Relaxed point defects in Li4Cu3Mn3Sb2O16 (Cm)

Each is one defect in a periodic cell, named by the atoms that it adds and removes. Nearby atoms may have rearranged, and its site needn't be the most stable one. Unless it was free, the lattice is the bulk crystal's, which may come from another functional.

One O vacancy (Cu18Li24Mn18O95Sb12, net moment 6 μB), relaxed in r2SCAN:
167
Lattice="5.1779 -8.5888 -0.1285 5.1779 8.5888 -0.1285 -11.1725 0 19.4196" pbc="T T T"
O 4.449 -1.402 0.804
O 4.449 1.402 0.804
O 4.388 -7.15 0.867
O 4.334 -4.263 0.868
O 6.812 -2.849 0.936
O 6.812 2.849 0.936
O 4.334 4.263 0.868
O 4.388 7.15 0.867
O 1.64 0 1.043
O 6.838 0 1.034
O 1.582 -2.9 1.113
O 1.582 2.9 1.113
Cu 8.572 0 1.896
Mn 5.982 -4.279 1.953
Cu 3.356 -2.878 1.959
Mn 6.001 -1.411 1.956
Mn 6.001 1.411 1.956
Cu 3.356 2.878 1.959
Mn 5.982 4.279 1.953
Mn 0.834 -1.454 2.058
Mn 0.834 1.454 2.058
O 5.119 -2.835 2.805
O 5.119 2.835 2.805
O 0.003 0 2.952
O 5.275 0 3.103
O 0.114 -2.864 3.236
O 2.338 -1.588 3.199
O 7.422 -1.35 3.214
O 7.422 1.35 3.214
O 2.338 1.588 3.199
O 0.114 2.864 3.236
O 2.2 -4.305 3.278
O 2.2 4.305 3.278
Li 3.32 0 3.785
Li 3.283 -5.737 3.941
Li 3.283 5.737 3.941
Li 5.11 -2.9 4.623
Sb 6.82 0 4.597
Li 5.11 2.9 4.623
Sb 1.691 -2.914 4.656
Sb 1.691 2.914 4.656
Li -0.112 0 4.775
O 3.431 -2.998 5.416
O 3.431 2.998 5.416
O 0.922 -1.391 5.631
O 5.914 -1.428 5.636
O 0.922 1.391 5.631
O 5.914 1.428 5.636
O 0.827 -4.304 5.719
O -1.787 0 5.706
O 0.827 4.304 5.719
O 3.294 0 5.772
O 3.087 -5.783 5.926
O 3.087 5.783 5.926
Cu 4.139 -1.413 6.678
Mn 1.656 0 6.735
Cu 4.139 1.413 6.678
Mn 1.512 -5.71 6.904
Cu -1.125 -4.246 6.863
Cu -1.069 -1.438 6.914
Cu -1.069 1.438 6.914
Cu -1.125 4.246 6.863
Mn 1.512 5.71 6.904
O 0.029 0 7.634
O -0.2 -5.732 7.657
O -0.2 5.732 7.657
O 2.51 -1.256 7.963
O 2.51 1.256 7.963
O 2.124 -4.461 8.184
O -0.6 -2.875 8.229
O -0.6 2.875 8.229
O 2.124 4.461 8.184
O -3.048 -1.625 8.324
O -3.048 1.625 8.324
Li 1.257 -2.846 8.661
Li 1.257 2.846 8.661
Li -3.687 0 8.908
Li -0.344 -5.655 9.449
Li -0.378 0 9.418
Sb 3.036 0 9.448
Li -0.344 5.655 9.449
Sb -2.106 -2.891 9.55
Sb -2.106 2.891 9.55
O -1.015 -7.209 10.329
O -1.015 7.209 10.329
O 1.382 0 10.376
O -1.216 -1.44 10.505
O -1.216 1.44 10.505
O -1.263 -4.356 10.593
O -1.263 4.356 10.593
O 1.176 -2.973 10.713
O 1.176 2.973 10.713
O -3.895 -2.857 10.751
O -3.848 0 10.813
O -3.895 2.857 10.751
Mn 0.41 -1.489 11.616
Mn 0.41 1.489 11.616
Cu -2.228 -5.709 11.711
Mn 0.415 -4.332 11.738
Cu -2.137 0 11.716
Mn 0.415 4.332 11.738
Cu -2.228 5.709 11.711
Mn -4.696 -1.399 11.751
Mn -4.696 1.399 11.751
O -0.367 0 12.486
O -5.622 -2.75 12.622
O -5.622 2.75 12.622
O -5.447 0 12.847
O -3.223 -6.957 12.935
O -3.223 6.957 12.935
O -3.36 -4.261 13.04
O -0.338 -3.08 12.957
O -3.292 -1.344 12.979
O -3.292 1.344 12.979
O -0.338 3.08 12.957
O -3.36 4.261 13.04
Li -2.258 -2.852 13.67
Li -7.527 0 13.726
Li -2.258 2.852 13.67
Li -0.477 0 14.311
Sb -3.919 -5.679 14.401
Sb -3.902 0 14.397
Sb -3.919 5.679 14.401
Li -5.655 -2.891 14.458
Li -5.655 2.891 14.458
O -2.164 -5.691 15.21
O 0.44 -1.413 15.239
O -2.152 0 15.201
O 0.44 1.413 15.239
O -2.164 5.691 15.21
O -4.758 -1.447 15.388
O -4.758 1.447 15.388
O -4.737 -4.264 15.483
O -4.737 4.264 15.483
O -2.479 -2.851 15.638
O -2.479 2.851 15.638
O -7.657 0 15.698
Cu -6.692 -1.417 16.529
Cu -1.505 -1.448 16.452
Cu -6.692 1.417 16.529
Cu -1.505 1.448 16.452
Cu -6.695 -4.314 16.588
Mn -4.071 -2.853 16.602
Mn -4.071 2.853 16.602
Cu -6.695 4.314 16.588
Mn -9.234 0 16.684
O -0.551 0 17.231
O -5.757 -2.845 17.374
O -5.757 2.845 17.374
O -6.175 -5.719 17.945
O -3.452 -4.114 17.921
O -3.43 -1.588 17.925
O -6.149 0 17.851
O -3.43 1.588 17.925
O -3.452 4.114 17.921
O -6.175 5.719 17.945
O -8.595 -1.263 18.008
O -8.595 1.263 18.008
Li -4.348 -5.728 18.341
Li -4.348 5.728 18.341
Li -4.347 0 18.367
Li -0.807 0 19.015
Li -5.973 -2.856 19.15
Sb -2.489 -2.862 19.091
Li -5.973 2.856 19.15
Sb -2.489 2.862 19.091
Sb -7.606 0 19.157
